Relaxed point defects in Mn2TaWN4 (Pmmn)

Each is one defect in a periodic cell, named by the atoms that it adds and removes. Nearby atoms may have rearranged, and its site needn't be the most stable one. Unless it was free, the lattice is the bulk crystal's, which may come from another functional.

One N vacancy (Mn32N63Ta16W16, net moment 0.1 μB), relaxed in r2SCAN:
127
Lattice="-5.9263 0 -10.3346 17.7839 0 10.3317 5.9237 -10.6423 20.6706" pbc="T T T"
Mn -3.622 -0.003 -6.465
Mn -0.671 -0.011 -6.463
N -0.733 -1.379 -4.695
Mn 3.648 -0.001 -3.878
Ta -0.728 -2.665 -2.952
N 0.753 -1.376 -2.073
N 3.714 -1.37 -2.073
Mn -0.68 -0.012 -1.288
Mn 2.278 -0.013 -1.291
Mn 5.247 -0.008 -1.286
Mn 8.215 -0.009 -1.29
W 0.744 -2.662 -0.37
W 3.709 -2.659 -0.373
N -0.74 -3.942 0.477
N 2.223 -1.374 0.472
N 5.191 -1.377 0.47
N 8.154 -1.377 0.47
Ta 5.198 -2.66 2.216
Ta 8.164 -2.66 2.214
Ta 2.232 -2.649 2.219
N 0.751 -3.929 3.102
N 3.71 -3.94 3.094
N 3.713 -1.361 3.091
N 6.682 -1.379 3.088
N 9.65 -1.363 3.093
N 12.612 -1.328 3.109
Mn -0.684 -5.309 3.877
Mn 2.285 -5.309 3.874
Mn 8.194 -0.011 3.874
Mn 11.145 -0.002 3.868
N 0.736 -6.699 4.697
W 3.706 -2.655 4.794
W 6.672 -2.664 4.792
W 9.638 -2.653 4.792
W 12.601 -2.648 4.795
N 2.222 -3.934 5.638
N 5.188 -3.947 5.639
N 8.155 -3.948 5.638
N 8.149 -1.379 5.641
N 11.122 -1.35 5.638
N 14.079 -1.362 5.638
Mn 6.616 -5.339 6.45
Mn 3.642 -5.327 6.458
Mn 15.519 -0.002 6.463
N 2.214 -6.694 7.24
N 5.176 -6.693 7.227
Ta 8.162 -2.664 7.383
Ta 11.126 -2.653 7.38
Ta 14.09 -2.655 7.381
Ta 0.727 -7.981 8.119
N 12.606 -1.36 8.249
N 6.679 -3.954 8.262
N 3.714 -3.95 8.262
N 9.645 -3.949 8.26
N 12.607 -3.943 8.256
N 15.577 -1.373 8.26
Mn 2.277 -5.312 9.044
Mn 5.243 -5.315 9.043
Mn 8.204 -5.312 9.045
Mn 11.171 -5.311 9.04
N 0.735 -9.267 9.858
N 3.701 -6.701 9.862
N 6.663 -6.704 9.856
N 9.627 -6.699 9.859
W 12.599 -2.657 9.958
W 15.564 -2.66 9.961
W 2.215 -7.986 10.705
W 5.179 -7.983 10.707
N 8.152 -3.942 10.812
N 11.115 -3.943 10.805
N 14.08 -3.943 10.804
N 17.048 -1.375 10.806
Mn 6.608 -5.327 11.628
Mn 9.575 -5.327 11.63
Mn 12.541 -5.319 11.62
Mn 15.504 -5.328 11.627
N 2.189 -9.278 12.42
N 5.168 -9.269 12.413
N 5.168 -6.695 12.41
N 8.142 -6.695 12.409
N 11.11 -6.691 12.41
N 14.057 -6.693 12.407
Ta 17.055 -2.65 12.552
Ta 3.677 -7.987 13.296
Ta 6.654 -7.98 13.286
Ta 9.63 -7.987 13.293
N 12.608 -3.954 13.425
N 15.576 -3.942 13.427
Mn 11.184 -5.32 14.218
Mn 14.133 -5.314 14.216
N 3.677 -9.272 15.043
N 6.663 -9.263 15.035
N 9.652 -9.272 15.037
N 12.593 -6.761 15.029
N 9.626 -6.701 15.034
N 15.554 -6.703 15.03
W 5.181 -7.988 15.877
W 8.141 -7.988 15.877
W 11.091 -7.996 15.874
W 14.082 -8.006 15.877
N 17.044 -3.932 15.972
Mn 6.611 -10.638 16.794
Mn 15.505 -5.329 16.79
Mn 18.466 -5.328 16.787
N 5.172 -9.275 17.58
N 8.137 -9.276 17.577
N 11.107 -9.278 17.554
N 14.062 -9.278 17.561
N 14.058 -6.694 17.562
N 17.022 -6.694 17.572
Ta 12.582 -7.989 18.438
Ta 9.615 -7.987 18.454
Ta 15.548 -7.985 18.454
N 9.625 -9.267 20.196
N 12.588 -9.264 20.193
N 15.556 -9.265 20.194
N 18.519 -6.699 20.195
W 14.073 -7.983 21.041
W 17.036 -7.984 21.037
Mn 9.58 -10.632 21.956
Mn 12.537 -10.634 21.958
Mn 15.497 -10.633 21.958
Mn 18.47 -10.637 21.959
N 14.066 -9.269 22.746
N 17.043 -9.274 22.748
Ta 18.508 -7.98 23.607
Mn 18.478 -10.626 27.128
